Relaxed crystal structures

MgNiN (P42/mmc), relaxed in r2SCAN:
{"group": "P4_2/mmc", "cell": {"a": 3.495, "c": 5.846}, "sites": [["Mg", "2e", 0, 0, 0.25], ["Ni", "2b", 0.5, 0.5, 0], ["N", "2c", 0, 0.5, 0]]}

Ni3InN (P63/mmc), relaxed in r2SCAN:
{"group": "P6_3/mmc", "cell": {"a": 5.397, "c": 4.608}, "sites": [["In", "2d", "1/3", "2/3", 0.75], ["N", "2a", 0, 0, 0], ["Ni", "6h", 0.1646, 0.3292, 0.25]]}

Ni3InN (Cmcm), relaxed in r2SCAN:
{"group": "Cmcm", "cell": {"a": 2.874, "b": 12.252, "c": 6.866}, "sites": [["In", "4c", 0, 0.2562, 0.25], ["N", "4a", 0, 0, 0], ["Ni", "4c", 0, 0.9459, 0.25], ["Ni", "8f", 0, 0.5975, 0.0627]]}
